Relaxed structures from a DFT study of CH2CHCH adsorbed on Si-terminated C54-TiSi2(111)

They can include metastable forms and reference structures, such as a clean host or a free molecule. Learned potentials proposed many of the starting structures, and made any amorphous part.

A slab (C3H4Si48Ti24), relaxed in rev-vdW-DF2 with the first 30 atoms held:
79
Lattice="11.8869 0 0 -3.2621 11.4608 0 0 0 22.5" pbc="T T F"
Si 0.07 2.651 6
Si 6.014 2.651 6
Si 2.945 6.471 6
Si 8.889 6.471 6
Si -0.123 10.292 6
Si 5.82 10.292 6
Si 3.042 1.896 6.934
Si 8.986 1.896 6.934
Si -0.026 5.716 6.934
Si 5.917 5.716 6.934
Si 2.849 9.536 6.934
Si 8.792 9.536 6.934
Ti 5.072 0.384 7.256
Ti 11.016 0.384 7.256
Ti 2.004 4.204 7.256
Ti 7.947 4.204 7.256
Ti -1.065 8.024 7.256
Ti 4.879 8.024 7.256
Ti -0.968 3.448 8.19
Ti 4.975 3.448 8.19
Ti 1.907 7.269 8.19
Ti 7.85 7.269 8.19
Ti -1.162 11.089 8.19
Ti 4.782 11.089 8.19
Si 1.062 1.936 8.512
Si 7.005 1.936 8.512
Si 3.937 5.757 8.512
Si 9.88 5.757 8.512
Si 0.868 9.577 8.512
Si 6.812 9.577 8.512
Si 6.875 5.034 9.448
Si 3.998 1.202 9.455
Si 9.933 1.21 9.454
Si 0.938 5.033 9.46
Si -2.154 8.869 9.452
Si 3.805 8.851 9.451
Si 2.928 3.445 9.729
Si 8.852 3.456 9.711
Si 5.795 7.27 9.707
Si 2.731 11.09 9.723
Si 8.667 11.106 9.721
Si -0.176 7.274 9.756
Si -0.039 2.684 10.541
Si 2.863 6.535 10.511
Si -0.242 10.315 10.525
Si 5.69 10.343 10.541
Si 5.881 2.687 10.552
Si 8.8 6.568 10.618
Ti 1.998 1.169 11.121
Ti 7.93 1.175 11.118
Ti -1.077 4.989 11.105
Ti 4.872 4.998 11.109
Ti 1.818 8.822 11.133
Ti 7.712 8.836 11.089
Ti 4.955 0.443 11.884
Ti 10.873 0.44 11.895
Ti 7.793 4.216 11.888
Ti 1.885 4.256 11.89
Ti 4.772 8.077 11.886
Ti -1.2 8.059 12.076
Si 3.834 2.736 12.248
Si 9.774 2.719 12.206
Si 6.775 6.549 12.172
Si -2.328 10.403 12.197
Si 0.726 6.514 12.319
Si 3.635 10.379 12.264
Si 0.21 2.626 12.908
Si 6.168 2.578 12.925
Si 3.117 6.389 12.857
Si 5.976 10.235 12.899
Si -0.002 10.32 12.866
Si 9.149 5.987 13.019
C 9.432 7.49 14.05
C 0.038 7.22 14.173
C -1.202 7.952 14.44
H 8.555 8.064 14.365
H -0.017 6.178 14.536
H 0.917 7.733 14.582
H -1.134 8.858 15.049

A slab (C3H4Si48Ti24), relaxed in rev-vdW-DF2 with the first 30 atoms held:
79
Lattice="11.8869 0 0 -3.2621 11.4608 0 0 0 22.5" pbc="T T F"
Si 0.07 2.651 6
Si 6.014 2.651 6
Si 2.945 6.471 6
Si 8.889 6.471 6
Si -0.123 10.292 6
Si 5.82 10.292 6
Si 3.042 1.896 6.934
Si 8.986 1.896 6.934
Si -0.026 5.716 6.934
Si 5.917 5.716 6.934
Si 2.849 9.536 6.934
Si 8.792 9.536 6.934
Ti 5.072 0.384 7.256
Ti 11.016 0.384 7.256
Ti 2.004 4.204 7.256
Ti 7.947 4.204 7.256
Ti -1.065 8.024 7.256
Ti 4.879 8.024 7.256
Ti -0.968 3.448 8.19
Ti 4.975 3.448 8.19
Ti 1.907 7.269 8.19
Ti 7.85 7.269 8.19
Ti -1.162 11.089 8.19
Ti 4.782 11.089 8.19
Si 1.062 1.936 8.512
Si 7.005 1.936 8.512
Si 3.937 5.757 8.512
Si 9.88 5.757 8.512
Si 0.868 9.577 8.512
Si 6.812 9.577 8.512
Si -2.137 8.854 9.448
Si 3.982 1.228 9.452
Si 9.942 1.21 9.451
Si 0.921 5.031 9.454
Si 6.873 5.022 9.456
Si 3.812 8.853 9.461
Si 8.868 3.45 9.723
Si 2.917 3.466 9.721
Si -0.16 7.276 9.711
Si 5.803 7.266 9.729
Si 8.67 11.091 9.707
Si 2.699 11.094 9.756
Si -0.06 2.702 10.541
Si 5.895 2.675 10.525
Si 2.836 6.505 10.541
Si 5.738 10.355 10.511
Si 8.756 6.507 10.552
Si -0.212 10.389 10.617
Ti 1.962 1.196 11.089
Ti 7.955 1.181 11.133
Ti -1.082 4.995 11.118
Ti 4.873 4.99 11.121
Ti 1.798 8.81 11.105
Ti 7.747 8.819 11.109
Ti 10.909 0.436 11.885
Ti 1.861 4.26 11.895
Ti 7.83 4.263 11.884
Ti -1.219 8.037 11.888
Ti 4.76 8.076 11.89
Ti 4.937 0.419 12.076
Si 3.81 2.763 12.197
Si 0.762 6.539 12.206
Si 6.709 6.556 12.248
Si -2.237 10.369 12.172
Si 9.772 2.738 12.264
Si 3.601 10.334 12.319
Si 0.226 2.594 12.899
Si 6.136 2.679 12.866
Si 3.086 6.445 12.907
Si 9.043 6.398 12.925
Si 5.992 10.21 12.857
Si 0.136 9.809 13.019
C 0.42 11.312 14.049
C 2.912 11.039 14.173
C 4.935 0.312 14.44
H 2.805 0.426 14.363
H 2.855 9.996 14.534
H 7.054 0.087 14.584
H 5.005 1.218 15.05

A slab (C3H4Si48Ti24), relaxed in rev-vdW-DF2 with the first 30 atoms held:
79
Lattice="11.8869 0 0 -3.2621 11.4608 0 0 0 22.5" pbc="T T F"
Si 0.07 2.651 6
Si 6.014 2.651 6
Si 2.945 6.471 6
Si 8.889 6.471 6
Si -0.123 10.292 6
Si 5.82 10.292 6
Si 3.042 1.896 6.934
Si 8.986 1.896 6.934
Si -0.026 5.716 6.934
Si 5.917 5.716 6.934
Si 2.849 9.536 6.934
Si 8.792 9.536 6.934
Ti 5.072 0.384 7.256
Ti 11.016 0.384 7.256
Ti 2.004 4.204 7.256
Ti 7.947 4.204 7.256
Ti -1.065 8.024 7.256
Ti 4.879 8.024 7.256
Ti -0.968 3.448 8.19
Ti 4.975 3.448 8.19
Ti 1.907 7.269 8.19
Ti 7.85 7.269 8.19
Ti -1.162 11.089 8.19
Ti 4.782 11.089 8.19
Si 1.062 1.936 8.512
Si 7.005 1.936 8.512
Si 3.937 5.757 8.512
Si 9.88 5.757 8.512
Si 0.868 9.577 8.512
Si 6.812 9.577 8.512
Si 6.863 5.025 9.449
Si 3.984 1.204 9.468
Si 9.935 1.215 9.451
Si 0.931 5.034 9.459
Si -2.15 8.842 9.466
Si 3.794 8.854 9.457
Si 2.921 3.455 9.739
Si 8.858 3.455 9.732
Si -0.154 7.274 9.729
Si 5.789 7.27 9.719
Si 2.727 11.102 9.726
Si 8.673 11.096 9.762
Si -0.05 2.69 10.54
Si 5.887 2.696 10.546
Si 2.838 6.532 10.549
Si -0.246 10.318 10.468
Si 5.699 10.344 10.535
Si 8.777 6.53 10.581
Ti 7.935 1.184 11.121
Ti -1.085 4.995 11.115
Ti 4.872 5.007 11.125
Ti 1.786 8.826 11.133
Ti 7.74 8.818 11.103
Ti 1.97 1.151 11.191
Ti 4.94 0.462 11.889
Ti 10.852 0.463 11.885
Ti 1.874 4.262 11.902
Ti 7.804 4.271 11.903
Ti -1.19 8.087 11.935
Ti 4.737 8.088 11.893
Si 0.781 6.556 12.184
Si 6.735 6.606 12.239
Si 3.819 2.753 12.258
Si 9.743 2.752 12.255
Si 3.61 10.391 12.251
Si -2.583 10.209 12.749
Si -0.131 10.386 12.765
Si 0.189 2.632 12.904
Si 6.164 2.612 12.911
Si 3.103 6.402 12.913
Si 5.945 10.266 12.891
Si 9.005 6.296 12.991
C -1.771 7.193 14.188
H -0.934 6.562 14.511
H 8.053 9.115 14.6
C 9.077 9.519 14.59
C -1.777 8.474 14.707
H -0.897 8.745 15.306
H -2.704 10.297 15.357

A slab (C3H4Si48Ti24), relaxed in rev-vdW-DF2 with the first 30 atoms held:
79
Lattice="11.8869 0 0 -3.2621 11.4608 0 0 0 22.5" pbc="T T F"
Si 0.07 2.651 6
Si 6.014 2.651 6
Si 2.945 6.471 6
Si 8.889 6.471 6
Si -0.123 10.292 6
Si 5.82 10.292 6
Si 3.042 1.896 6.934
Si 8.986 1.896 6.934
Si -0.026 5.716 6.934
Si 5.917 5.716 6.934
Si 2.849 9.536 6.934
Si 8.792 9.536 6.934
Ti 5.072 0.384 7.256
Ti 11.016 0.384 7.256
Ti 2.004 4.204 7.256
Ti 7.947 4.204 7.256
Ti -1.065 8.024 7.256
Ti 4.879 8.024 7.256
Ti -0.968 3.448 8.19
Ti 4.975 3.448 8.19
Ti 1.907 7.269 8.19
Ti 7.85 7.269 8.19
Ti -1.162 11.089 8.19
Ti 4.782 11.089 8.19
Si 1.062 1.936 8.512
Si 7.005 1.936 8.512
Si 3.937 5.757 8.512
Si 9.88 5.757 8.512
Si 0.868 9.577 8.512
Si 6.812 9.577 8.512
Si -2.141 8.858 9.443
Si 3.991 1.194 9.457
Si 9.939 1.205 9.46
Si 0.945 5.033 9.459
Si 6.872 5.021 9.456
Si 3.818 8.848 9.454
Si 2.932 3.45 9.736
Si 8.859 3.452 9.725
Si -0.163 7.263 9.728
Si 5.811 7.266 9.721
Si 2.724 11.089 9.744
Si 8.683 11.097 9.716
Si -0.034 2.691 10.535
Si 5.878 2.687 10.547
Si 2.872 6.52 10.514
Si 5.699 10.345 10.536
Si 8.791 6.554 10.619
Si -0.253 10.328 10.62
Ti 1.986 1.176 11.08
Ti 7.934 1.171 11.135
Ti -1.071 4.979 11.088
Ti 4.889 5.004 11.149
Ti 1.828 8.808 11.111
Ti 7.736 8.85 11.079
Ti 4.892 0.378 11.936
Ti 10.937 0.408 11.9
Ti 7.82 4.223 11.916
Ti 1.874 4.277 11.902
Ti -1.218 8.019 11.934
Ti 4.789 8.07 11.89
Si 9.79 2.693 12.212
Si 6.844 6.589 12.233
Si 3.813 2.724 12.252
Si 0.696 6.564 12.307
Si -2.138 10.39 12.276
Si 3.634 10.365 12.273
Si 0.239 2.597 12.898
Si 6.149 2.557 12.907
Si 3.054 6.456 12.872
Si 5.985 10.24 12.89
Si 9.194 6.041 13.062
Si 0.167 10.036 13.149
C -1.851 7.357 14.006
C -0.399 7.446 14.106
H 0.091 6.535 14.504
H 9.438 8.092 14.556
C 0.213 8.743 14.615
H 1.265 8.604 14.913
H -0.344 9.139 15.483

A slab (C3H4Si48Ti24), relaxed in rev-vdW-DF2 with the first 30 atoms held:
79
Lattice="11.8869 0 0 -3.2621 11.4608 0 0 0 22.5" pbc="T T F"
Si 0.07 2.651 6
Si 6.014 2.651 6
Si 2.945 6.471 6
Si 8.889 6.471 6
Si -0.123 10.292 6
Si 5.82 10.292 6
Si 3.042 1.896 6.934
Si 8.986 1.896 6.934
Si -0.026 5.716 6.934
Si 5.917 5.716 6.934
Si 2.849 9.536 6.934
Si 8.792 9.536 6.934
Ti 5.072 0.384 7.256
Ti 11.016 0.384 7.256
Ti 2.004 4.204 7.256
Ti 7.947 4.204 7.256
Ti -1.065 8.024 7.256
Ti 4.879 8.024 7.256
Ti -0.968 3.448 8.19
Ti 4.975 3.448 8.19
Ti 1.907 7.269 8.19
Ti 7.85 7.269 8.19
Ti -1.162 11.089 8.19
Ti 4.782 11.089 8.19
Si 1.062 1.936 8.512
Si 7.005 1.936 8.512
Si 3.937 5.757 8.512
Si 9.88 5.757 8.512
Si 0.868 9.577 8.512
Si 6.812 9.577 8.512
Si -2.149 8.86 9.442
Si 3.994 1.193 9.459
Si 9.938 1.207 9.46
Si 0.939 5.035 9.457
Si 6.875 5.018 9.457
Si 3.814 8.851 9.461
Si 2.928 3.446 9.73
Si 8.866 3.458 9.736
Si -0.164 7.276 9.702
Si 5.807 7.261 9.723
Si 2.729 11.091 9.749
Si 8.679 11.1 9.714
Si -0.037 2.697 10.542
Si 2.874 6.539 10.541
Si 5.698 10.34 10.543
Si 5.885 2.685 10.552
Si 8.79 6.551 10.617
Si -0.258 10.328 10.604
Ti 1.991 1.181 11.08
Ti 7.939 1.17 11.136
Ti -1.071 4.996 11.126
Ti 4.889 4.999 11.137
Ti 1.803 8.823 11.131
Ti 7.738 8.843 11.08
Ti 4.895 0.368 11.943
Ti 10.93 0.41 11.899
Ti 7.831 4.231 11.931
Ti 1.89 4.252 11.901
Ti -1.202 8.039 11.905
Ti 4.786 8.06 11.903
Si 0.801 6.55 12.124
Si 9.797 2.694 12.224
Si 6.835 6.582 12.226
Si -2.155 10.4 12.242
Si 3.835 2.716 12.258
Si 3.649 10.361 12.273
Si 0.244 2.585 12.905
Si 6.169 2.553 12.912
Si 3.109 6.396 12.91
Si 5.999 10.227 12.898
Si 9.194 6.133 13.055
Si 0.12 10.037 13.172
C -2.052 7.545 14.086
H -0.016 6.949 14.442
C -0.717 7.79 14.422
H 9.092 8.298 14.38
C -0.171 9.094 14.887
H 0.764 8.995 15.457
H -0.899 9.694 15.455
